Relaxed point defects in AgCu2SbTe4 (I-42m)

Each is one defect in a periodic cell, named by the atoms that it adds and removes. Nearby atoms may have rearranged, and its site needn't be the most stable one. Unless it was free, the lattice is the bulk crystal's, which may come from another functional.

One Ag vacancy (Ag5Cu12Sb6Te24), relaxed in r2SCAN+rVV10:
47
Lattice="3.0908 -9.2725 -6.0747 3.0908 9.2725 -6.0747 12.3634 24.7267 0" pbc="T T T"
Te 17.132 23.305 -10.582
Te 10.837 10.846 -10.427
Cu 6.215 3.039 -9.186
Cu 15.51 24.685 -9.172
Cu 9.271 6.178 -9.108
Cu 9.268 12.369 -9.096
Cu 12.416 15.501 -9.062
Cu 15.409 18.492 -9.051
Te 4.611 -4.609 -7.825
Te 4.612 1.57 -7.812
Te 7.739 4.584 -7.832
Te 10.799 7.752 -7.792
Te 7.73 10.798 -7.783
Te 10.824 13.926 -7.793
Te 10.762 20.114 -7.837
Te 13.957 23.155 -7.834
Te 4.524 7.837 -7.635
Te 14.02 16.887 -7.635
Sb 6.159 -0.001 -6.068
Ag 3.093 3.093 -6.07
Sb 6.174 6.197 -6.101
Ag 9.261 9.269 -6.061
Sb 6.141 12.351 -6.055
Ag 9.283 15.466 -6.095
Sb 12.376 18.543 -6.113
Ag 15.456 21.63 -6.081
Sb 12.386 24.721 -6.077
Sb 12.394 12.381 -6.03
Te 4.506 10.693 -4.517
Te 4.617 4.63 -4.351
Te 7.754 13.941 -4.367
Te 10.817 16.98 -4.363
Te 4.582 -1.574 -4.322
Te 7.751 7.743 -4.327
Te 10.8 10.768 -4.327
Te 13.926 20.12 -4.345
Te 10.808 23.161 -4.342
Te 13.931 26.296 -4.335
Cu 3.044 6.226 -3.087
Cu 6.121 9.312 -3.102
Cu 3.038 -0.042 -2.976
Cu 9.269 12.36 -3.048
Cu 9.285 18.548 -3.041
Cu 12.417 21.681 -2.986
Te 4.641 7.714 -1.731
Te 10.845 20.086 -1.717
Ag 6.187 12.374 -0.004

One Te vacancy (Ag6Cu12Sb6Te23), relaxed in r2SCAN+rVV10:
47
Lattice="3.0908 -9.2725 -6.0747 3.0908 9.2725 -6.0747 12.3634 24.7267 0" pbc="T T T"
Ag 12.329 12.351 -12.114
Te 10.834 10.861 -10.357
Te 17.01 23.147 -10.347
Cu 9.272 6.137 -9.204
Cu 12.414 15.488 -9.092
Cu 15.484 18.589 -9.12
Cu 15.372 24.653 -9.113
Cu 9.292 12.406 -9.031
Cu 5.781 3.405 -8.758
Te 4.552 1.489 -7.806
Te 7.764 4.605 -7.815
Te 10.765 7.7 -7.836
Te 4.686 7.788 -7.813
Te 10.836 13.977 -7.767
Te 13.954 17.044 -7.781
Te 10.76 20.141 -7.814
Te 13.84 23.094 -7.819
Te 4.683 -4.71 -7.713
Te 7.686 10.902 -7.731
Ag 15.164 15.148 -6.289
Ag 3.137 -3.065 -6.152
Ag 9.293 9.32 -6.172
Ag 3.105 3.075 -6.07
Sb 6.164 6.134 -6.065
Sb 12.366 12.35 -6.068
Sb 12.279 18.522 -6.056
Sb 12.35 24.723 -6.086
Sb 6.2 0.028 -6.042
Ag 9.205 15.41 -6.046
Sb 5.86 12.029 -5.903
Te 7.59 13.778 -4.498
Te 4.609 -1.563 -4.379
Te 7.827 7.725 -4.442
Te 10.78 10.777 -4.371
Te 13.891 20.179 -4.439
Te 10.791 23.16 -4.36
Te 4.611 4.563 -4.313
Te 10.731 16.925 -4.317
Te 13.92 26.295 -4.344
Cu 3.156 0.064 -3.052
Cu 9.2 12.347 -3.138
Cu 3.086 6.09 -3.015
Cu 9.269 18.541 -2.997
Cu 12.384 21.679 -3.017
Cu 6.488 8.895 -2.706
Te 4.603 7.662 -1.709
Te 10.863 20.076 -1.72
